Relaxed point defects in PtY4S2 (R-3m)

Each is one defect in a periodic cell, named by the atoms that it adds and removes. Nearby atoms may have rearranged, and its site needn't be the most stable one. Unless it was free, the lattice is the bulk crystal's, which may come from another functional.

One Y vacancy (Pt14S28Y55, net moment 2.5 μB), relaxed in r2SCAN+rVV10:
97
Lattice="1.9188 9.9703 0 -9.5939 -3.3234 0 1.9188 -1.1078 26.4378" pbc="T T T"
Pt -7.768 -0.104 0.01
Pt -3.726 -0.046 0.037
Pt -1.805 3.243 -0.001
Pt -5.812 3.627 0.038
Pt -4.141 6.518 0.021
Pt -7.5 6.535 0.055
Y -7.679 2.211 1.64
Y -3.88 2.273 1.643
Y -1.945 5.568 1.571
Y -5.745 -1.156 1.663
Y 0 2.104 1.853
Y 0.1 8.926 1.878
Y -5.826 5.577 2.106
S -5.752 1.108 3.415
S -0.012 4.438 3.413
S -1.918 7.738 3.436
S -3.789 4.428 3.499
S -1.975 1.139 3.581
S -7.623 -2.152 3.663
S -7.697 4.345 3.661
Y -3.888 -0.03 5.102
Y -7.671 0.102 5.114
Y -5.689 3.263 5.139
Y -1.886 3.358 5.119
Y -0.072 6.588 5.124
Y -3.762 6.635 5.15
Y -7.631 -2.174 8.05
Y -5.755 1.101 8.036
Y 1.93 7.692 8.049
Y -1.985 1.129 8.064
Y -3.863 4.437 8.06
Y 0.009 4.404 8.055
Y -1.897 7.781 8.059
S -0.003 0.001 9.56
S -7.648 0.021 9.728
S -3.873 0.013 9.736
S -5.752 3.285 9.725
S -1.945 3.331 9.714
S 0.009 6.621 9.709
S -3.819 6.67 9.707
Y -1.924 -1.108 11.346
Y 0.008 2.22 11.349
Y -5.757 5.532 11.323
Y -1.924 5.538 11.528
Y -5.843 -1.154 11.57
Y -3.758 2.168 11.574
Y 1.922 5.638 11.564
Pt -7.893 -2.361 13.211
Pt -3.794 -2.159 13.19
Pt -1.698 0.981 13.213
Pt -5.761 1.108 13.236
Pt 0.029 4.369 13.188
Pt -3.925 4.45 13.188
Pt 1.929 8.014 13.21
Y -7.67 -0.082 14.921
Y -3.779 0.046 14.925
Y -1.947 3.294 14.856
Y -5.827 3.351 14.932
Y 0.044 6.648 14.864
Y -3.851 6.685 14.873
Y -0.002 0 15.234
S -1.917 5.539 16.643
S -5.75 -1.106 16.69
S -3.839 2.223 16.689
S 1.912 5.53 16.689
S -1.956 -1.142 16.759
S -0.014 2.265 16.756
S -5.711 5.526 16.764
Y -7.673 -2.202 18.397
Y -3.866 -2.241 18.376
Y -5.756 1.11 18.367
Y -1.926 1.106 18.402
Y -3.798 4.422 18.366
Y -0.011 4.466 18.375
Y 1.919 7.743 18.397
Y -5.75 -1.108 21.274
Y -1.931 -1.107 21.296
Y -3.823 2.192 21.278
Y -0.025 2.217 21.293
Y -5.763 5.539 21.274
Y 1.931 5.528 21.277
Y -1.903 5.565 21.272
S 1.899 1.138 22.923
S -3.803 4.417 22.883
S 1.877 7.742 22.931
S -3.837 -2.18 22.978
S -5.727 1.089 22.958
S -1.918 1.072 22.997
S 0.003 4.439 22.955
Y -5.793 -3.322 24.578
Y -5.762 3.355 24.561
Y 0.095 -0.068 24.727
Y -1.86 3.26 24.712
Y 1.944 3.411 24.744
Y -0.135 6.59 24.794
Y -3.838 0.059 24.92
Pt 1.954 5.722 26.424
